Relaxed structures: R-3m KPrTe2(10-14) on Fm-3m PbS(100)

2 cells of KPrTe2(10-14) on 5 of PbS(100), with [20-2-1] along [01-3]; the film is strained by +1.6% and −3.3% in the plane and +0.6% along its normal. The learned potential PET-MAD placed the film on the substrate, for up to three pairs of terminations. DFT then relaxed up to 6 Å on each side of the interface, with the rest of the substrate held and the rest of the film rigid, and the same atoms of each slab alone.

The interface (14 K, 40 Pb, 14 Pr, 40 S and 28 Te atoms), relaxed in r2SCAN+rVV10:
136
Lattice="4.2033 8.4066 0 -8.4066 4.2033 0 0 0 57.6" pbc="T T F"
Pb -2.097 2.104 6.56
S -8.4 4.211 6.606
S -4.197 4.211 6.606
S 0.006 4.211 6.606
Pb -6.3 6.307 6.56
Pb -2.097 6.307 6.56
Pb 2.106 6.307 6.56
S -4.197 8.414 6.606
S 0.006 8.414 6.606
Pb -2.097 10.511 6.56
S -2.096 2.099 9.337
S -6.3 6.302 9.337
S -2.096 6.302 9.337
S 2.107 6.302 9.337
S -2.096 10.505 9.337
Pb -4.201 4.201 9.381
Pb 0.003 4.201 9.381
Pb -4.201 8.404 9.381
Pb 0.003 8.404 9.381
Pb -4.201 12.607 9.381
S 0 0 12.49
Pb -2.102 2.102 12.49
S -4.203 4.203 12.49
S 0 4.203 12.49
Pb -6.305 6.305 12.49
Pb -2.102 6.305 12.49
Pb 2.102 6.305 12.49
S -4.203 8.407 12.49
S 0 8.407 12.49
Pb -2.102 10.508 12.49
Pb 0 0 15.462
S -2.102 2.102 15.462
Pb -4.203 4.203 15.462
Pb 0 4.203 15.462
S -6.305 6.305 15.462
S -2.102 6.305 15.462
S 2.102 6.305 15.462
Pb -4.203 8.407 15.462
Pb 0 8.407 15.462
S -2.102 10.508 15.462
S 0 0 18.435
Pb -2.102 2.102 18.435
S -4.203 4.203 18.435
S 0 4.203 18.435
Pb -6.305 6.305 18.435
Pb -2.102 6.305 18.435
Pb 2.102 6.305 18.435
S -4.203 8.407 18.435
S 0 8.407 18.435
Pb -2.102 10.508 18.435
Pb 0 0 21.407
S -2.102 2.102 21.407
Pb -4.203 4.203 21.407
Pb 0 4.203 21.407
S -6.305 6.305 21.407
S -2.102 6.305 21.407
S 2.102 6.305 21.407
Pb -4.203 8.407 21.407
Pb 0 8.407 21.407
S -2.102 10.508 21.407
S -4.18 4.193 24.35
Pb -2.13 2.102 24.398
Pb -6.306 6.263 24.413
Pb 2.014 6.28 24.445
S -0.02 4.137 24.506
Pb -2.066 6.263 24.465
S -4.193 8.444 24.481
S 4.156 8.4 24.496
S -0.048 8.455 24.479
Pb -2.082 10.58 24.472
S -6.188 6.313 27.175
S 1.986 6.294 27.21
Pb -4.209 8.379 27.192
S -2.101 6.39 27.278
Pb 4.005 8.255 27.317
Pb -4.067 4.242 27.385
Pb -0.147 8.38 27.362
Pb 0.136 3.899 27.461
S -2.121 10.727 27.525
S -2.139 2.055 27.556
Pr -2.275 1.661 30.532
Te 0.73 2.459 30.495
Pr -6.544 3.568 30.473
Te -3.555 4.561 30.507
K -0.268 5.786 30.548
Te 2.994 7.022 30.669
K -4.462 7.851 30.688
Te -1.14 9.018 30.714
Te -6.511 3.675 33.676
Te -2.306 1.612 33.765
K 0.921 2.793 33.942
Pr 3.025 7.031 33.896
Pr -1.157 9.108 33.908
K -3.293 4.905 33.957
Te -0.044 6.106 34.056
Te -4.251 8.227 34.075
Te 3.069 7.077 37.109
Te -1.134 9.178 37.109
K -2.115 1.981 37.26
K -6.318 4.083 37.26
Pr -0.012 6.182 37.261
Pr -4.216 8.284 37.261
Te 1.109 3.191 37.414
Te -3.094 5.293 37.414
Te 0.015 6.223 40.477
Te -4.188 8.325 40.477
Pr 1.137 3.227 40.628
Pr -3.066 5.328 40.628
K 3.238 7.433 40.627
K -0.965 9.534 40.627
Te -1.945 2.338 40.781
Te -6.148 4.439 40.781
Te 1.165 3.268 43.844
Te -3.038 5.369 43.844
Pr -1.917 2.373 43.996
Pr -6.12 4.475 43.996
K 0.184 6.579 43.995
K -4.019 8.681 43.995
Te 3.408 7.789 44.149
Te -0.795 9.891 44.149
Te -1.925 2.379 47.247
Te -6.128 4.48 47.247
K 1.297 3.559 47.407
K -2.906 5.661 47.407
Te 0.317 6.858 47.442
Pr 3.412 7.789 47.4
Te -3.886 8.96 47.442
Pr -0.791 9.891 47.4
Pr 0.262 6.748 50.564
Te 3.361 7.695 50.627
Pr -3.941 8.85 50.564
Te -0.842 9.797 50.627
K -1.785 2.647 50.792
K -5.989 4.749 50.792
Te 1.452 3.871 50.981
Te -2.751 5.973 50.981

The strained slab of R-3m KPrTe2(10-14) alone (14 K, 14 Pr and 28 Te atoms), relaxed in r2SCAN+rVV10:
56
Lattice="4.2033 8.4066 0 -8.4066 4.2033 0 0 0 34.56" pbc="T T F"
Te 0.735 2.466 6.973
Te -3.468 4.567 6.97
K -0.218 5.815 7.078
K -4.42 7.916 7.078
Te 3.043 7.08 7.321
Te -1.161 9.182 7.321
Pr -2.274 1.701 7.428
Pr -6.478 3.803 7.428
Te -2.33 1.588 10.504
K 0.907 2.808 10.511
Te -6.533 3.69 10.504
K -3.296 4.909 10.509
Pr 2.983 6.958 10.527
Pr -1.221 9.06 10.527
Te -0.079 6.088 10.676
Te -4.283 8.19 10.676
Te 3 6.982 13.757
Te -1.203 9.084 13.757
K -2.184 1.887 13.907
K -6.387 3.989 13.907
Pr -0.081 6.088 13.908
Pr -4.285 8.19 13.908
Te 1.04 3.097 14.061
Te -3.163 5.199 14.061
Te -0.054 6.129 17.124
Te -4.257 8.231 17.124
Pr 1.068 3.133 17.276
Pr -3.135 5.234 17.276
K 3.169 7.339 17.274
K -1.034 9.44 17.274
Te -2.014 2.244 17.428
Te -6.217 4.345 17.428
Te 1.096 3.174 20.491
Te -3.107 5.275 20.491
Pr -1.986 2.279 20.643
Pr -6.189 4.381 20.643
K 0.115 6.485 20.642
K -4.088 8.587 20.642
Te 3.339 7.695 20.796
Te -0.864 9.797 20.796
Te -1.994 2.285 23.894
Te -6.197 4.386 23.894
Pr 3.343 7.696 24.047
Pr -0.86 9.797 24.047
K 1.228 3.465 24.054
K -2.975 5.567 24.054
Te 0.248 6.764 24.089
Te -3.955 8.866 24.089
Pr 0.193 6.654 27.211
Pr -4.01 8.756 27.211
Te 3.292 7.601 27.274
Te -0.911 9.703 27.274
K -1.854 2.553 27.439
K -6.058 4.655 27.439
Te 1.383 3.777 27.628
Te -2.82 5.879 27.628
